Relaxed structures: Ba2Ir2BSn2

In Ba2Ir2BSn2, one Ir atom in 8 was replaced by Ni or Ru. All runs used one cell of 28 atoms, in which the atoms and the lattice relaxed.

Ni substituting for Ir in Ba2Ir2BSn2 (C2/m), 1 in 8, relaxed in r2SCAN:
28
Lattice="0 -9.2394 0 5.27 -4.6197 -6.1992 7.3046 -4.6197 6.4399" pbc="T T T"
Ba 4.402 -11.528 -4.229
Ba 4.402 -6.951 -4.229
Ba 7.171 -13.859 -1.841
Ba 7.138 -9.239 -1.83
Sn 9.972 -16.171 -1.408
Sn 9.972 -11.547 -1.408
Sn 3.621 -4.62 -1.301
Sn 3.548 -9.239 -1.187
Ir 4.621 -11.555 -0.531
Ir 4.621 -6.924 -0.531
Ir 10.646 -9.239 -0.26
Ir 10.576 -13.859 -0.244
B 6.44 -11.555 0.109
B 6.44 -6.924 0.109
B 12.443 -13.859 0.25
B 12.472 -9.239 0.255
Ir 8.295 -11.559 0.629
Ir 8.295 -6.92 0.629
Ir 1.693 -4.62 0.631
Ni 1.641 -9.239 0.661
Sn 2.64 -6.992 1.351
Sn 2.64 -2.248 1.351
Sn 8.901 -9.239 1.747
Sn 8.889 -13.859 1.789
Ba 5.42 -9.239 1.99
Ba 5.406 -4.62 1.974
Ba 8.157 -11.549 4.568
Ba 8.157 -6.93 4.568

Ni substituting for Ir in Ba2Ir2BSn2 (C2/m), 1 in 8, relaxed in PBEsol:
28
Lattice="0 -9.206 0 5.2623 -4.603 -6.1045 7.0286 -4.603 6.1161" pbc="T T T"
Ba 4.44 -11.473 -4.226
Ba 4.44 -6.939 -4.226
Ba 6.991 -13.809 -1.869
Ba 6.943 -9.206 -1.863
Sn 9.691 -16.105 -1.617
Sn 9.691 -11.513 -1.617
Sn 3.519 -4.603 -1.588
Sn 3.414 -9.206 -1.29
Ir 4.381 -11.541 -0.553
Ir 4.381 -6.871 -0.553
Ir 10.392 -13.809 -0.459
Ir 10.348 -9.206 -0.468
B 6.235 -11.515 0.002
B 12.189 -9.206 0.013
B 6.235 -6.897 0.002
Ir 8.107 -11.503 0.487
Ir 8.107 -6.909 0.487
Ir 1.864 -4.603 0.487
Ni 1.649 -9.206 0.643
Sn 2.614 -6.961 1.448
Sn 2.614 -2.245 1.448
Sn 8.752 -13.809 1.611
Sn 8.755 -9.206 1.634
Ba 5.327 -9.206 1.833
Ba 5.316 -4.603 1.825
Ba 7.845 -11.529 4.292
Ba 7.845 -6.883 4.292
B 7.018 -9.206 6.102

Ni substituting for Ir in Ba2Ir2BSn2 (C2/m), 1 in 8, relaxed in HSE06:
28
Lattice="0 -9.2375 0 5.2649 -4.6188 -6.1964 7.2354 -4.6188 6.3841" pbc="T T T"
Ba 4.405 -11.522 -4.237
Ba 4.405 -6.953 -4.237
Ba 7.129 -13.856 -1.859
Ba 7.095 -9.237 -1.84
Sn 9.908 -16.165 -1.457
Sn 9.908 -11.548 -1.457
Sn 3.608 -4.619 -1.297
Sn 3.523 -9.238 -1.177
Ir 4.597 -11.55 -0.553
Ir 4.597 -6.925 -0.553
Ir 10.497 -13.856 -0.293
Ir 10.559 -9.237 -0.315
B 6.412 -11.555 0.084
B 6.412 -6.92 0.084
B 12.362 -13.856 0.191
B 12.377 -9.238 0.184
Ir 8.268 -11.557 0.594
Ir 8.268 -6.918 0.594
Ir 1.682 -4.619 0.627
Ni 1.608 -9.238 0.674
Sn 2.633 -6.985 1.331
Sn 2.633 -2.252 1.331
Sn 8.839 -13.856 1.75
Sn 8.846 -9.238 1.709
Ba 5.383 -4.619 1.939
Ba 5.389 -9.238 1.954
Ba 8.082 -11.541 4.522
Ba 8.082 -6.934 4.522

Ru substituting for Ir in Ba2Ir2BSn2 (C2/m), 1 in 8, relaxed in r2SCAN:
28
Lattice="0 -9.2445 0 5.2131 -4.6222 -6.2898 7.206 -4.6222 6.5065" pbc="T T T"
Ba 4.354 -11.554 -4.366
Ba 4.354 -6.935 -4.366
Ba 7.061 -13.867 -1.815
Ba 7.057 -9.244 -1.813
Sn 3.604 -9.244 -1.521
Sn 3.611 -4.622 -1.459
Sn 9.823 -16.188 -1.369
Sn 9.823 -11.545 -1.369
Ir 4.332 -11.544 -0.406
Ir 4.332 -6.945 -0.406
Ir 10.524 -13.867 -0.287
Ir 10.614 -9.244 -0.287
B 0.077 -9.244 0.031
B 6.198 -11.558 0.098
B 6.198 -6.931 0.098
B 12.395 -13.867 0.204
Ru 1.952 -9.244 0.513
Ir 1.833 -4.622 0.519
Ir 8.064 -11.562 0.613
Ir 8.064 -6.927 0.613
Sn 2.58 -6.932 1.591
Sn 2.58 -2.313 1.591
Sn 8.795 -13.867 1.716
Sn 8.82 -9.244 1.671
Ba 5.368 -9.244 2.031
Ba 5.333 -4.622 2.019
Ba 8.059 -11.564 4.595
Ba 8.059 -6.925 4.595

Ru substituting for Ir in Ba2Ir2BSn2 (C2/m), 1 in 8, relaxed in PBEsol:
28
Lattice="0 -9.2101 0 5.2443 -4.605 -6.1675 6.9748 -4.605 6.1526" pbc="T T T"
Ba 4.426 -11.507 -4.309
Ba 4.426 -6.913 -4.309
Ba 6.92 -13.815 -1.869
Ba 6.921 -9.21 -1.859
Sn 9.615 -16.129 -1.589
Sn 9.615 -11.501 -1.589
Sn 3.496 -9.21 -1.623
Sn 3.502 -4.605 -1.571
Ir 10.312 -13.815 -0.498
Ir 4.221 -11.501 -0.501
Ir 10.404 -9.21 -0.493
Ir 4.221 -6.919 -0.501
B 12.194 -13.815 -0.029
B 6.099 -11.514 -0.019
B 0.079 -9.21 0.04
B 6.099 -6.907 -0.019
Ir 7.975 -11.519 0.477
Ru 1.964 -9.21 0.489
Ir 7.975 -6.901 0.477
Ir 1.845 -4.605 0.492
Sn 8.705 -13.815 1.588
Sn 8.728 -9.21 1.551
Sn 2.587 -6.905 1.577
Sn 2.587 -2.305 1.577
Ba 5.277 -4.605 1.833
Ba 5.306 -9.21 1.853
Ba 7.784 -11.523 4.308
Ba 7.784 -6.897 4.308

Ru substituting for Ir in Ba2Ir2BSn2 (C2/m), 1 in 8, relaxed in HSE06:
28
Lattice="0 -9.2638 0 5.2259 -4.6319 -6.2777 7.0751 -4.6319 6.3708" pbc="T T T"
Ba 4.386 -11.574 -4.374
Ba 4.386 -6.953 -4.374
Ba 6.981 -13.896 -1.859
Ba 6.981 -9.264 -1.85
Sn 9.71 -16.222 -1.466
Sn 9.71 -11.569 -1.466
Sn 3.543 -9.264 -1.549
Sn 3.553 -4.632 -1.499
Ir 4.276 -11.57 -0.464
Ir 4.276 -6.957 -0.464
Ir 10.403 -13.896 -0.401
Ir 10.498 -9.264 -0.399
B 6.142 -11.583 0.034
B 0.083 -9.264 0.038
B 6.142 -6.944 0.034
B 12.275 -13.896 0.079
Ir 8.007 -11.587 0.545
Ru 1.95 -9.264 0.508
Ir 8.007 -6.941 0.545
Ir 1.831 -4.632 0.508
Sn 8.733 -13.896 1.633
Sn 8.759 -9.264 1.587
Sn 2.573 -6.947 1.558
Sn 2.573 -2.317 1.558
Ba 5.327 -9.264 1.944
Ba 5.293 -4.632 1.932
Ba 7.907 -11.591 4.484
Ba 7.907 -6.937 4.484
